Relaxed structures from a DFT study of Mo on Y's site in YAl3N4 (Cm)

They can include metastable forms and reference structures, such as a clean host or a free molecule. Learned potentials proposed many of the starting structures, and made any amorphous part.

A periodic cell (Al27MoN36Y8, charge +1, net moment 2 μB), relaxed in HSE06:
72
Lattice="0 -9.8123 0 9.1326 0 5.0285 -8.6343 -4.9061 5.0669" pbc="T T T"
Y 0.021 -6.611 0.018
Y 0.021 -3.2 0.018
N 0.134 -8.414 1.261
N 0.148 -4.906 1.289
N 0.133 -1.398 1.261
Al 1.862 -8.235 2.07
Al 1.846 -4.904 2.067
Al 1.861 -1.574 2.07
Al -1.349 -11.393 2.435
Al -1.35 -8.233 2.434
Al -1.331 -4.907 2.408
N -1.188 -6.568 3.375
N 4.714 -4.907 3.421
N -1.189 -3.246 3.376
N -1.236 -9.813 3.472
N 4.752 -8.193 3.456
N 4.751 -1.622 3.456
N 1.298 -8.184 3.924
N 1.293 -4.903 3.934
N 1.297 -1.622 3.924
N -4.645 -9.809 3.971
N -4.642 -6.522 3.986
N -4.643 -3.284 3.986
Al 0.416 -6.546 4.425
Al 0.415 -3.261 4.426
Al -5.531 -11.448 4.483
Al 0.394 -9.81 4.469
Al -5.531 -8.171 4.484
Al 6.349 -8.145 4.487
Al -5.519 -4.904 4.545
Al 6.337 -4.904 4.452
Al 6.348 -1.663 4.488
Y 3.222 -8.167 5.043
Y -2.674 -6.534 5.03
Y 3.214 -4.907 5.035
Y -2.675 -3.279 5.03
Y 3.221 -1.644 5.043
Y -2.726 -9.812 5.075
N -2.569 -11.472 6.389
N 3.335 -9.812 6.373
N -2.57 -8.154 6.39
N 3.327 -6.524 6.411
N -2.523 -4.907 6.409
N 3.327 -3.288 6.41
N -5.85 -11.472 6.522
N 0.096 -9.811 6.504
N 6.015 -8.177 6.496
N -5.851 -8.148 6.522
N 0.114 -6.545 6.495
N -5.759 -4.904 6.546
N 6.012 -4.904 6.495
N 0.115 -3.265 6.495
N 6.015 -1.632 6.496
Al -0.862 -11.443 7.139
Al 5.038 -9.811 7.128
Al -0.862 -8.18 7.139
Al 5.048 -6.527 7.136
Al -0.806 -4.904 7.097
Al 5.048 -3.282 7.136
Al 1.844 -13.048 7.501
Al -4.039 -11.466 7.514
Al 1.86 -9.813 7.5
Al -4.039 -8.161 7.514
Al 1.844 -6.579 7.501
Al -4.009 -4.908 7.518
N 1.982 -11.44 8.492
N 1.982 -8.187 8.492
N 1.874 -4.906 8.605
N -1.399 -11.44 9.018
N -1.399 -8.179 9.018
N -1.279 -4.903 9.069
Mo 0.472 -4.907 9.975

A periodic cell (Al27MoN36Y8, net moment 1 μB), relaxed in HSE06:
72
Lattice="0 -9.8123 0 9.1326 0 5.0285 -8.6343 -4.9061 5.0669" pbc="T T T"
Y 0.019 -6.697 0.024
Y 0.02 -3.119 0.025
N 0.139 -4.909 1.246
N 0.148 -8.456 1.321
N 0.148 -1.363 1.322
Al 1.821 -4.908 2.046
Al 1.838 -8.263 2.082
Al 1.837 -1.551 2.082
Al -1.319 -11.376 2.442
Al -1.32 -8.256 2.442
Al -1.312 -4.91 2.391
N -1.183 -6.57 3.374
N 4.707 -4.911 3.423
N -1.184 -3.25 3.374
N -1.254 -9.816 3.52
N 4.754 -8.197 3.453
N 4.753 -1.623 3.453
N 1.287 -4.907 3.926
N -4.649 -9.812 3.973
N 1.309 -8.19 3.961
N -4.647 -6.526 3.982
N -4.648 -3.287 3.982
N 1.307 -1.623 3.96
Al 0.416 -6.554 4.428
Al 0.416 -3.261 4.428
Al -5.54 -11.452 4.486
Al 0.392 -9.813 4.493
Al -5.54 -8.175 4.486
Al 6.364 -8.151 4.47
Al -5.531 -4.907 4.547
Al 6.344 -4.907 4.452
Al 6.365 -1.664 4.47
Y 3.236 -8.175 5.05
Y -2.677 -6.548 5.014
Y 3.204 -4.91 5.034
Y -2.678 -3.272 5.014
Y 3.235 -1.644 5.05
Y -2.747 -9.815 5.098
N -2.576 -11.483 6.396
N 3.339 -9.816 6.383
N -2.576 -8.149 6.397
N 3.325 -6.527 6.409
N -2.536 -4.91 6.375
N 3.325 -3.291 6.408
N -5.853 -11.479 6.523
N 0.09 -9.814 6.519
N 6.019 -8.184 6.496
N -5.853 -8.149 6.524
N 0.103 -6.548 6.482
N 6.009 -4.907 6.498
N 0.106 -3.268 6.482
N 6.02 -1.631 6.495
N -5.74 -4.908 6.552
Al -0.868 -11.446 7.148
Al 5.046 -9.815 7.131
Al -0.868 -8.183 7.148
Al 5.048 -6.531 7.132
Al -0.823 -4.908 7.068
Al 5.048 -3.284 7.131
Al 1.836 -13.049 7.511
Al -4.051 -11.473 7.516
Al 1.859 -9.817 7.514
Al -4.051 -8.16 7.516
Al 1.836 -6.585 7.511
Al -4.006 -4.91 7.51
N 1.986 -11.438 8.489
N 1.986 -8.195 8.489
N 1.882 -4.91 8.562
N -1.409 -11.435 9.016
N -1.41 -8.191 9.016
N -1.325 -4.907 9.007
Mo 0.43 -4.909 9.865

A periodic cell (Al27MoN36Y8, charge -1, net moment 2 μB), relaxed in HSE06:
72
Lattice="0 -9.8123 0 9.1326 0 5.0285 -8.6343 -4.9061 5.0669" pbc="T T T"
N 0.138 -4.908 1.238
N 0.156 -8.42 1.327
N 0.137 -1.416 1.32
Al 1.816 -4.907 2.041
Al 1.843 -8.253 2.075
Al 1.816 -1.557 2.07
Al -1.311 -11.384 2.43
Al -1.309 -8.248 2.436
Al -1.304 -4.906 2.388
N 4.745 -8.187 3.442
N -1.177 -6.563 3.38
N 4.694 -4.901 3.434
N -1.194 -3.257 3.382
N -1.246 -9.813 3.514
N 4.725 -1.631 3.458
N 1.291 -4.904 3.928
N 1.303 -11.431 3.962
N -4.635 -9.811 3.972
N 1.31 -8.186 3.961
N -4.606 -6.542 3.986
N -4.626 -3.284 3.994
Al 0.418 -6.547 4.438
Al 0.406 -3.258 4.43
Al -5.529 -11.451 4.484
Al 0.394 -9.81 4.489
Al -5.525 -8.174 4.485
Al 6.373 -8.17 4.453
Al -5.511 -4.92 4.536
Al 6.334 -4.9 4.457
Al 6.347 -1.653 4.479
Y 3.243 -8.169 5.04
Y -2.652 -6.543 5.031
Y -2.665 -3.264 5.031
Y -2.737 -9.806 5.088
Y -8.611 -8.019 5.076
Y 3.201 -4.902 5.054
Y 3.22 -1.651 5.064
N -2.578 -11.461 6.396
N 3.351 -9.806 6.376
N -2.576 -8.151 6.407
N 3.346 -6.538 6.401
N -2.539 -4.905 6.382
N 3.316 -3.285 6.425
N -5.841 -11.471 6.525
N 0.095 -9.804 6.519
N -5.846 -8.155 6.517
N 6.03 -8.185 6.501
N 0.103 -6.538 6.489
N 6.009 -4.906 6.501
N 0.084 -3.257 6.456
N 6.01 -1.636 6.509
N -5.743 -4.909 6.553
Al -0.867 -11.444 7.144
Al 5.056 -9.814 7.128
Al 5.064 -6.54 7.133
Al -0.83 -4.884 7.143
Al 5.041 -3.278 7.142
Al -0.866 -8.17 7.157
Al -4.051 -11.46 7.518
Al 1.876 -9.806 7.513
Al -4.061 -8.158 7.518
Al 1.855 -6.569 7.517
Al -4.008 -4.913 7.514
Al 1.801 -13.079 7.56
N 2.01 -11.416 8.483
N 2.009 -8.189 8.483
N 1.99 -4.936 8.525
N -1.432 -11.422 9.006
N -1.421 -8.185 9.021
N -1.406 -4.933 9.008
Mo 0.458 -4.812 9.809
Y 0.509 -11.611 10.079

A periodic cell (Al27MoN36Y8, charge -2, net moment 1 μB), relaxed in HSE06:
72
Lattice="0 -9.8123 0 9.1326 0 5.0285 -8.6343 -4.9061 5.0669" pbc="T T T"
N 0.132 -4.909 1.231
N 0.141 -8.415 1.313
N 0.143 -1.399 1.312
N 2.971 -9.809 1.706
Al 1.814 -4.905 2.045
Al 1.852 -8.253 2.066
Al 1.854 -1.552 2.07
Al -1.34 -11.372 2.404
Al -1.342 -8.255 2.405
Al -1.337 -4.909 2.371
N -1.207 -6.562 3.337
N -1.203 -3.252 3.334
N -1.251 -9.814 3.503
N 4.785 -8.152 3.493
N 4.682 -4.909 3.471
N 4.782 -1.668 3.494
N -4.707 -9.805 3.942
N 1.304 -8.187 3.935
N 1.279 -4.903 3.924
N 1.306 -1.617 3.938
N 7.284 -9.81 4.037
N -4.58 -6.514 4.031
N -4.567 -3.281 4.029
Al 0.385 -6.576 4.396
Al 0.387 -3.23 4.395
Al -5.549 -11.494 4.455
Al 0.389 -9.809 4.477
Al 6.406 -8.203 4.5
Al -5.551 -8.122 4.457
Al 6.341 -4.905 4.473
Al 6.406 -1.605 4.499
Al -5.564 -4.894 4.737
Mo -8.181 -4.907 4.867
Y -2.8 -9.816 5.038
Y 3.234 -8.159 5.025
Y 3.235 -1.649 5.03
Y -8.577 -11.599 5.064
Y -8.581 -8.029 5.067
Y -2.594 -6.524 5.09
Y 3.182 -4.905 5.091
Y -2.585 -3.293 5.093
N 0.003 -12.939 6.333
N 3.331 -9.809 6.336
N 0.003 -6.689 6.332
N -2.621 -11.424 6.403
N -2.623 -8.205 6.401
N 3.314 -6.542 6.441
N 3.318 -3.27 6.443
N -5.858 -11.464 6.527
N 0.081 -9.811 6.5
N -5.861 -8.155 6.526
N 5.997 -8.174 6.531
N -2.465 -4.911 6.464
N 5.99 -4.904 6.493
N 5.998 -1.63 6.529
Al -0.898 -11.407 7.119
Al 5.026 -9.809 7.114
Al -0.9 -8.218 7.119
Al 5.042 -6.529 7.184
Al 5.047 -3.275 7.183
Al -0.675 -4.907 7.253
Al 1.715 -13.022 7.402
Al 1.711 -6.609 7.397
Al -4.063 -11.456 7.538
Al 1.852 -9.812 7.473
Al -4.065 -8.174 7.537
Al -3.915 -4.91 7.615
N 1.178 -4.91 7.963
N 1.975 -11.433 8.428
N 1.972 -8.192 8.431
N -1.389 -11.433 9.019
N -1.392 -8.189 9.019

A periodic cell (Al27MoN36Y8, charge -3), relaxed in HSE06:
72
Lattice="0 -9.8123 0 9.1326 0 5.0285 -8.6343 -4.9061 5.0669" pbc="T T T"
N 0.134 -4.905 1.204
N 0.138 -8.426 1.333
N 0.137 -1.381 1.33
N 2.999 -9.811 1.745
Al 1.797 -4.904 2.037
Al 1.831 -8.283 2.058
Al 1.829 -1.523 2.057
Al -1.325 -11.366 2.409
Al -1.326 -8.256 2.411
Al -1.317 -4.906 2.354
N -1.206 -6.553 3.341
N -1.205 -3.255 3.34
N -1.261 -9.812 3.523
N 4.788 -8.142 3.498
N 4.673 -4.91 3.491
N 4.782 -1.681 3.5
N -4.687 -9.805 3.939
N 1.276 -4.903 3.929
N 7.231 -9.815 4.008
N 1.301 -8.19 3.95
N -4.555 -6.531 4.032
N -4.55 -3.268 4.034
N 1.302 -1.615 3.95
Al 0.382 -6.579 4.4
Al 0.383 -3.227 4.399
Al -5.536 -11.49 4.453
Al 0.384 -9.81 4.483
Al 6.408 -8.195 4.497
Al -5.539 -8.126 4.454
Al 6.351 -4.906 4.483
Al 6.406 -1.618 4.498
Al -5.596 -4.902 4.766
Y -8.553 -11.657 5.049
Y 3.235 -8.147 5.023
Y 3.233 -1.663 5.027
Y -2.801 -9.816 5.05
Y -8.552 -7.963 5.052
Y -2.589 -6.538 5.092
Y 3.167 -4.904 5.116
Y -2.584 -3.282 5.095
N -0.014 -12.933 6.331
N 3.344 -9.809 6.318
N -0.013 -6.697 6.331
N -2.63 -11.423 6.416
N -2.631 -8.209 6.415
N -5.859 -11.464 6.525
N 0.076 -9.813 6.503
N -5.862 -8.156 6.524
N 6.004 -8.177 6.527
N 3.316 -6.546 6.454
N -2.475 -4.913 6.452
N 5.991 -4.903 6.498
N 3.317 -3.265 6.458
N 6.003 -1.628 6.528
Al -0.906 -11.407 7.13
Al 5.034 -9.808 7.11
Al -0.907 -8.22 7.13
Al 5.049 -6.533 7.189
Al -0.7 -4.907 7.232
Al 5.051 -3.271 7.192
Al 1.719 -12.989 7.447
Al 1.717 -6.641 7.439
Al -4.078 -11.453 7.544
Al 1.861 -9.812 7.462
Al -4.08 -8.179 7.543
Al -3.903 -4.911 7.631
N 1.187 -4.909 7.878
N 2.007 -11.394 8.421
N 2.004 -8.23 8.42
N -1.387 -11.43 9.025
N -1.387 -8.193 9.026
Mo 0.908 -4.893 9.718

A periodic cell (Al27MoN36Y8, charge -1), relaxed in HSE06:
72
Lattice="0 -9.8123 0 9.1326 0 5.0285 -8.6343 -4.9061 5.0669" pbc="T T T"
Y 0.001 -6.742 0.042
Y -0.003 -3.063 0.038
N 0.13 -4.905 1.235
N 0.176 -8.445 1.386
N 0.173 -1.372 1.398
Al 1.808 -4.904 2.043
Al 1.852 -8.266 2.108
Al 1.852 -1.546 2.11
Al -1.301 -4.908 2.402
Al -1.311 -11.38 2.466
Al -1.307 -8.253 2.46
N -1.183 -6.564 3.392
N 4.703 -4.91 3.435
N -1.186 -3.256 3.398
N -1.253 -9.814 3.549
N 4.755 -8.19 3.459
N 4.759 -1.628 3.461
N 1.281 -4.905 3.928
N 1.325 -11.436 4
N -4.662 -9.809 3.99
N 1.326 -8.188 3.999
N -4.672 -6.519 3.99
N -4.672 -3.288 3.991
Al 6.403 -8.163 4.45
Al 0.416 -6.556 4.447
Al 0.416 -3.256 4.449
Al -5.556 -11.451 4.5
Al 0.401 -9.812 4.513
Al -5.558 -8.168 4.5
Al 6.346 -4.907 4.455
Al 6.411 -1.648 4.451
Al -5.598 -4.903 4.553
Y -2.698 -6.548 5.008
Y 3.194 -4.907 5.039
Y -2.701 -3.265 5.011
Y -2.759 -9.814 5.11
Y 3.255 -8.172 5.071
Y 3.257 -1.636 5.07
N -2.547 -4.908 6.345
N -2.576 -11.481 6.404
N 3.338 -9.812 6.41
N -2.578 -8.146 6.4
N 3.321 -6.519 6.417
N 3.322 -3.291 6.414
N -5.844 -11.471 6.534
N 0.09 -9.811 6.53
N -5.843 -8.151 6.537
N 6.021 -8.184 6.518
N 0.1 -6.546 6.471
N 6.009 -4.905 6.514
N 0.104 -3.263 6.473
N 6.021 -1.628 6.522
N -5.724 -4.906 6.574
Al 5.039 -6.526 7.142
Al -0.829 -4.904 7.053
Al 5.04 -3.283 7.143
Al -0.866 -11.445 7.152
Al 5.048 -9.811 7.15
Al -0.867 -8.179 7.151
Al 1.828 -13.071 7.534
Al -4.05 -11.471 7.528
Al 1.85 -9.813 7.536
Al -4.046 -8.159 7.53
Al 1.826 -6.553 7.539
Al -3.988 -4.91 7.52
N 1.971 -11.443 8.504
N 1.972 -8.184 8.503
N 1.833 -4.902 8.558
N -1.397 -4.901 8.905
N -1.416 -11.42 9.01
N -1.419 -8.208 9.005
Mo 0.284 -4.923 9.919

A periodic cell (Al27MoN36Y8, charge -2, net moment 3 μB), relaxed in HSE06:
72
Lattice="0 -9.8123 0 9.1326 0 5.0285 -8.6343 -4.9061 5.0669" pbc="T T T"
N 0.141 -8.38 1.296
N 0.142 -4.91 1.256
N 0.15 -1.429 1.29
N 3.017 -9.813 1.746
Al 1.853 -8.271 2.057
Al 1.826 -4.906 2.062
Al 1.858 -1.542 2.063
Al -1.337 -8.245 2.403
Al -1.339 -4.908 2.38
Al -1.332 -1.565 2.4
N -1.213 -6.559 3.343
N -1.207 -3.253 3.337
N -1.241 -9.814 3.488
N 4.797 -8.141 3.5
N 4.678 -4.909 3.476
N 4.792 -1.678 3.502
N -4.706 -9.804 3.941
N 1.301 -8.195 3.923
N 1.282 -4.905 3.936
N 1.303 -1.614 3.926
N 7.267 -9.811 4.048
N -4.584 -6.513 4.043
N -4.564 -3.276 4.043
Al 0.385 -6.585 4.391
Al 0.387 -3.227 4.391
Al -5.541 -11.489 4.462
Al 0.39 -9.81 4.473
Al 6.402 -8.194 4.51
Al -5.544 -8.127 4.464
Al 6.334 -4.905 4.473
Al 6.399 -1.615 4.51
Al -5.545 -4.886 4.783
Y -2.794 -9.817 5.024
Y 3.229 -8.156 5.012
Y 3.23 -1.655 5.021
Y -8.585 -11.565 5.068
Y -8.592 -8.065 5.072
Y -2.596 -6.535 5.099
Y 3.182 -4.905 5.099
Y -2.579 -3.28 5.104
N -0.004 -12.915 6.316
N 3.331 -9.81 6.332
N -0.005 -6.714 6.313
N -2.624 -11.412 6.402
N -2.628 -8.217 6.398
N 3.32 -6.553 6.433
N 3.323 -3.262 6.441
N -5.854 -11.464 6.525
N 0.086 -9.811 6.503
N -5.856 -8.157 6.525
N 6.002 -8.175 6.534
N -2.452 -4.911 6.464
N 5.988 -4.904 6.499
N 6.004 -1.63 6.532
Al -0.901 -11.399 7.116
Al 5.026 -9.807 7.11
Al -0.904 -8.225 7.113
Al 5.038 -6.532 7.188
Al -0.672 -4.908 7.235
Al 5.045 -3.272 7.19
Al 1.71 -13.024 7.384
Al 1.706 -6.607 7.373
Al -4.064 -11.453 7.539
Al 1.859 -9.81 7.477
Al -4.065 -8.178 7.54
Al -3.886 -4.909 7.636
N 1.149 -4.912 7.901
N 1.978 -11.44 8.436
N 1.973 -8.179 8.441
N -1.389 -11.426 9.02
N -1.391 -8.194 9.018
Mo 0.855 -4.9 9.881

A periodic cell (Al27MoN36Y8, net moment 3 μB), relaxed in HSE06:
72
Lattice="0 -9.8123 0 9.1326 0 5.0285 -8.6343 -4.9061 5.0669" pbc="T T T"
Y 0.017 -6.653 0.014
Y 0.018 -3.177 0.022
N 0.144 -8.378 1.348
N 0.141 -4.916 1.267
N 0.137 -1.439 1.333
Al 1.861 -8.234 2.09
Al 1.833 -4.91 2.06
Al 1.852 -1.579 2.084
Al -1.348 -11.392 2.441
Al -1.349 -8.24 2.446
Al -1.324 -4.912 2.408
N 4.752 -8.201 3.444
N -1.197 -6.565 3.388
N 4.71 -4.911 3.427
N -1.197 -3.257 3.383
N 4.75 -1.622 3.444
N -1.242 -9.817 3.501
N 1.283 -4.907 3.93
N -4.651 -9.811 3.971
N 1.311 -8.188 3.958
N -4.648 -6.529 3.975
N -4.648 -3.285 3.975
N 1.308 -1.624 3.954
Al 0.408 -6.554 4.439
Al 0.407 -3.26 4.436
Al -5.537 -11.455 4.474
Al 0.396 -9.813 4.487
Al -5.539 -8.171 4.475
Al 6.373 -8.185 4.458
Al -5.56 -4.908 4.505
Al 6.34 -4.908 4.454
Al 6.37 -1.633 4.462
Y 3.241 -8.174 5.047
Y -2.688 -6.545 5.027
Y 3.203 -4.908 5.036
Y -2.686 -3.276 5.024
Y 3.238 -1.641 5.046
Y -2.739 -9.817 5.085
N -2.574 -11.474 6.394
N 3.338 -9.814 6.383
N -2.574 -8.16 6.396
N 3.333 -6.532 6.399
N -2.537 -4.91 6.377
N 3.33 -3.284 6.399
N -5.845 -11.472 6.525
N 0.092 -9.814 6.514
N -5.849 -8.157 6.523
N 6.016 -8.186 6.496
N 0.099 -6.552 6.477
N -5.767 -4.908 6.54
N 6.013 -4.907 6.495
N 0.098 -3.263 6.474
N 6.014 -1.63 6.495
Al -0.864 -11.451 7.139
Al 5.044 -9.814 7.129
Al -0.863 -8.178 7.141
Al 5.049 -6.534 7.127
Al -0.82 -4.907 7.113
Al 5.046 -3.28 7.127
Al -4.04 -11.47 7.517
Al 1.857 -9.816 7.505
Al -4.043 -8.165 7.518
Al 1.832 -6.555 7.492
Al -4.011 -4.911 7.499
Al 1.828 -3.265 7.495
N 1.981 -11.447 8.483
N 1.977 -8.182 8.484
N 1.879 -4.91 8.51
N -1.407 -11.444 9.014
N -1.404 -8.181 9.018
N -1.294 -4.911 8.993
Mo 0.498 -4.888 10.038

A periodic cell (Al27MoN36Y8, charge +3), relaxed in DD-RSH-CAM:
72
Lattice="0 -9.8123 0 9.1326 0 5.0285 -8.6343 -4.9061 5.0669" pbc="T T T"
N 0.113 -8.429 1.158
N 0.11 -1.373 1.15
N 0.142 -4.909 1.301
Al 1.95 -8.215 2.074
Al 1.844 -4.904 2.072
Al 1.945 -1.596 2.07
Al -1.418 -11.408 2.435
Al -1.42 -8.213 2.439
Al -1.353 -4.904 2.4
N -1.214 -9.811 3.4
N -1.201 -6.575 3.361
N 4.71 -4.907 3.429
N -1.202 -3.232 3.361
N 4.77 -8.186 3.478
N 4.765 -1.626 3.475
N 1.295 -8.184 3.865
N 1.286 -4.905 3.927
N 1.296 -1.625 3.862
N -4.631 -9.811 3.969
N -4.65 -6.513 4.003
N -4.65 -3.295 4.004
N 7.465 -9.811 4.12
Al 0.402 -9.811 4.421
Al 0.414 -6.547 4.381
Al 0.414 -3.262 4.379
Al -5.522 -11.444 4.48
Al -5.52 -8.178 4.479
Al 6.323 -8.078 4.534
Al 6.32 -4.905 4.458
Al 6.317 -1.733 4.535
Al -5.491 -4.904 4.587
Y 3.206 -8.165 5.04
Y -2.675 -6.529 5.046
Y 3.201 -4.906 5.043
Y -2.676 -3.288 5.047
Y 3.205 -1.651 5.041
Y -8.611 -11.472 5.062
Y -2.699 -9.81 5.051
Y -8.611 -8.16 5.067
N -2.567 -11.465 6.375
N 3.328 -9.813 6.355
N -2.567 -8.161 6.377
N 3.307 -6.521 6.424
N 3.303 -3.293 6.426
N -5.855 -11.471 6.517
N 0.096 -9.812 6.475
N -5.855 -8.15 6.515
N 5.999 -8.163 6.5
N 0.13 -6.55 6.507
N -2.484 -4.908 6.452
N 5.994 -4.904 6.501
N 0.13 -3.262 6.503
N 5.997 -1.646 6.5
N -5.743 -4.906 6.563
Al -0.868 -11.437 7.128
Al 5.013 -9.81 7.128
Al -0.868 -8.188 7.13
Al -0.753 -4.904 7.057
Al 5.02 -6.508 7.154
Al 5.018 -3.302 7.154
Al 1.829 -12.997 7.489
Al -4.013 -11.453 7.517
Al 1.862 -9.812 7.476
Al -4.015 -8.173 7.517
Al 1.833 -6.629 7.486
Al -3.968 -4.905 7.554
N 1.981 -11.422 8.495
N 1.98 -8.202 8.497
N 1.817 -4.905 8.749
N -1.393 -11.429 9.019
N -1.393 -8.19 9.021
Mo 0.472 -14.706 10.068

A periodic cell (Al27MoN36Y8, charge +2, net moment 1 μB), relaxed in DD-RSH-CAM:
72
Lattice="0 -9.8123 0 9.1326 0 5.0285 -8.6343 -4.9061 5.0669" pbc="T T T"
N 0.123 -8.417 1.21
N 0.123 -1.393 1.211
N 0.144 -4.906 1.297
Al 1.904 -8.214 2.066
Al 1.846 -4.904 2.072
Al 1.904 -1.595 2.067
Al -1.39 -11.408 2.434
Al -1.39 -8.216 2.434
Al -1.342 -4.906 2.409
N -1.219 -9.812 3.423
N -1.197 -6.57 3.373
N 4.712 -4.907 3.425
N -1.195 -3.24 3.373
N 4.763 -8.191 3.465
N 4.762 -1.622 3.464
N 1.296 -8.183 3.887
N 1.289 -4.904 3.931
N 1.297 -1.624 3.888
N -4.637 -9.81 3.969
N -4.651 -6.516 3.994
N -4.651 -3.292 3.994
Al 0.399 -9.81 4.438
Al 0.414 -6.546 4.408
Al 0.414 -3.262 4.409
Al -5.526 -11.445 4.478
Al -5.526 -8.175 4.478
Al 6.347 -8.125 4.501
Al 6.324 -4.904 4.453
Al 6.347 -1.684 4.5
Al -5.516 -4.904 4.557
Y 3.215 -8.162 5.041
Y -2.679 -6.527 5.043
Y 3.208 -4.906 5.039
Y -2.679 -3.287 5.043
Y 3.215 -1.651 5.042
Y -8.614 -11.486 5.069
Y -2.706 -9.813 5.055
Y -8.614 -8.137 5.071
N -2.568 -11.466 6.378
N 3.333 -9.812 6.36
N -2.569 -8.16 6.379
N 3.313 -6.521 6.42
N -2.502 -4.907 6.439
N 3.313 -3.292 6.42
N -5.85 -11.468 6.52
N 0.096 -9.811 6.485
N -5.851 -8.153 6.52
N 6.006 -8.169 6.499
N 0.121 -6.547 6.502
N -5.767 -4.904 6.55
N 6.005 -4.904 6.499
N 0.12 -3.264 6.501
N 6.005 -1.64 6.498
Al -0.865 -11.442 7.129
Al 5.026 -9.81 7.126
Al -0.864 -8.181 7.129
Al 5.031 -6.518 7.144
Al -0.781 -4.905 7.102
Al 5.031 -3.291 7.144
Al 1.838 -13.034 7.503
Al -4.021 -11.459 7.516
Al 1.864 -9.813 7.481
Al -4.022 -8.167 7.516
Al 1.838 -6.592 7.503
Al -3.993 -4.907 7.534
N 1.98 -11.431 8.495
N 1.979 -8.196 8.495
N 1.826 -4.907 8.665
N -1.393 -11.433 9.015
N -1.392 -8.187 9.015
N -1.21 -4.903 9.138
Mo 0.493 -4.906 10.074

A periodic cell (Al27MoN36Y8, charge +1, net moment 2 μB), relaxed in DD-RSH-CAM:
72
Lattice="0 -9.8123 0 9.1326 0 5.0285 -8.6343 -4.9061 5.0669" pbc="T T T"
Y 0.021 -6.598 0.012
Y 0.021 -3.214 0.012
N 0.132 -8.395 1.251
N 0.147 -4.906 1.295
N 0.131 -1.417 1.251
Al 1.858 -8.232 2.066
Al 1.844 -4.904 2.068
Al 1.857 -1.577 2.066
Al -1.346 -11.397 2.433
Al -1.346 -8.23 2.433
Al -1.33 -4.907 2.413
N -1.188 -6.568 3.381
N 4.716 -4.907 3.424
N -1.188 -3.247 3.381
N -1.231 -9.813 3.464
N 4.755 -8.192 3.457
N 4.754 -1.622 3.457
N 1.296 -8.184 3.92
N 1.294 -4.903 3.934
N 1.295 -1.623 3.92
N -4.644 -9.809 3.968
N -4.642 -6.522 3.987
N -4.642 -3.284 3.986
Al 0.415 -6.546 4.423
Al 0.414 -3.262 4.423
Al -5.53 -11.448 4.479
Al 0.394 -9.81 4.462
Al -5.53 -8.172 4.48
Al 6.348 -8.146 4.487
Al -5.519 -4.903 4.544
Al 6.336 -4.904 4.45
Al 6.347 -1.662 4.487
Y 3.22 -8.166 5.04
Y -2.676 -6.533 5.032
Y 3.213 -4.907 5.036
Y -2.677 -3.28 5.033
Y 3.219 -1.646 5.04
Y -2.723 -9.812 5.069
N -2.57 -11.469 6.386
N 3.335 -9.813 6.368
N -2.57 -8.157 6.387
N 3.326 -6.525 6.409
N -2.524 -4.907 6.411
N 3.326 -3.288 6.408
N -5.85 -11.47 6.523
N 0.096 -9.81 6.505
N -5.85 -8.15 6.523
N 6.013 -8.176 6.5
N 0.113 -6.544 6.502
N -5.764 -4.904 6.549
N 6.011 -4.904 6.499
N 0.114 -3.265 6.501
N 6.013 -1.633 6.5
Al -0.866 -11.442 7.138
Al 5.035 -9.811 7.125
Al -0.866 -8.18 7.138
Al 5.043 -6.526 7.137
Al -0.809 -4.904 7.103
Al 5.043 -3.283 7.137
Al -4.032 -11.465 7.515
Al 1.866 -9.813 7.496
Al -4.033 -8.162 7.515
Al 1.848 -6.576 7.502
Al -4.008 -4.907 7.52
Al 1.849 -3.238 7.502
N 1.986 -11.44 8.49
N 1.985 -8.186 8.49
N 1.876 -4.906 8.614
N -1.4 -11.441 9.017
N -1.4 -8.178 9.017
N -1.274 -4.903 9.077
Mo 0.477 -4.907 9.994

A periodic cell (Al27MoN36Y8, net moment 1 μB), relaxed in DD-RSH-CAM:
72
Lattice="0 -9.8123 0 9.1326 0 5.0285 -8.6343 -4.9061 5.0669" pbc="T T T"
Y 0.019 -6.691 0.022
Y 0.02 -3.126 0.023
N 0.145 -8.443 1.316
N 0.137 -4.909 1.251
N 0.145 -1.376 1.316
Al 1.819 -4.908 2.048
Al 1.833 -8.261 2.08
Al 1.832 -1.553 2.08
Al -1.315 -11.379 2.442
Al -1.315 -8.253 2.442
Al -1.31 -4.91 2.396
N -1.182 -6.569 3.379
N 4.709 -4.911 3.425
N -1.183 -3.251 3.38
N -1.248 -9.816 3.516
N 4.755 -8.197 3.453
N 4.754 -1.623 3.453
N 1.288 -4.907 3.927
N -4.648 -9.812 3.972
N 1.307 -8.19 3.959
N -4.646 -6.526 3.983
N -4.646 -3.287 3.983
N 1.305 -1.623 3.958
Al 0.415 -6.554 4.427
Al 0.415 -3.261 4.426
Al -5.539 -11.451 4.482
Al 0.391 -9.813 4.49
Al -5.539 -8.175 4.482
Al 6.361 -8.152 4.468
Al -5.531 -4.907 4.545
Al 6.342 -4.907 4.45
Al 6.361 -1.663 4.468
Y 3.234 -8.174 5.048
Y -2.678 -6.548 5.017
Y 3.204 -4.91 5.034
Y -2.679 -3.273 5.017
Y 3.233 -1.645 5.048
Y -2.744 -9.815 5.092
N -2.576 -11.48 6.394
N 3.339 -9.816 6.379
N -2.577 -8.152 6.395
N 3.325 -6.528 6.406
N -2.538 -4.91 6.377
N 3.325 -3.291 6.405
N -5.853 -11.477 6.525
N 0.089 -9.814 6.522
N -5.853 -8.15 6.525
N 6.017 -8.184 6.499
N 0.102 -6.547 6.488
N 6.008 -4.907 6.503
N 0.104 -3.269 6.488
N 6.018 -1.632 6.498
N -5.745 -4.908 6.555
Al -0.872 -11.446 7.147
Al 5.043 -9.815 7.129
Al -0.872 -8.183 7.148
Al 5.044 -6.531 7.132
Al -0.826 -4.908 7.074
Al 5.043 -3.284 7.131
Al 1.841 -13.05 7.511
Al -4.046 -11.472 7.516
Al 1.865 -9.817 7.512
Al -4.046 -8.161 7.517
Al 1.841 -6.583 7.511
Al -4.006 -4.91 7.51
N 1.989 -11.439 8.488
N 1.989 -8.195 8.488
N 1.888 -4.91 8.563
N -1.411 -11.436 9.016
N -1.411 -8.19 9.016
N -1.324 -4.906 9.012
Mo 0.436 -4.909 9.868
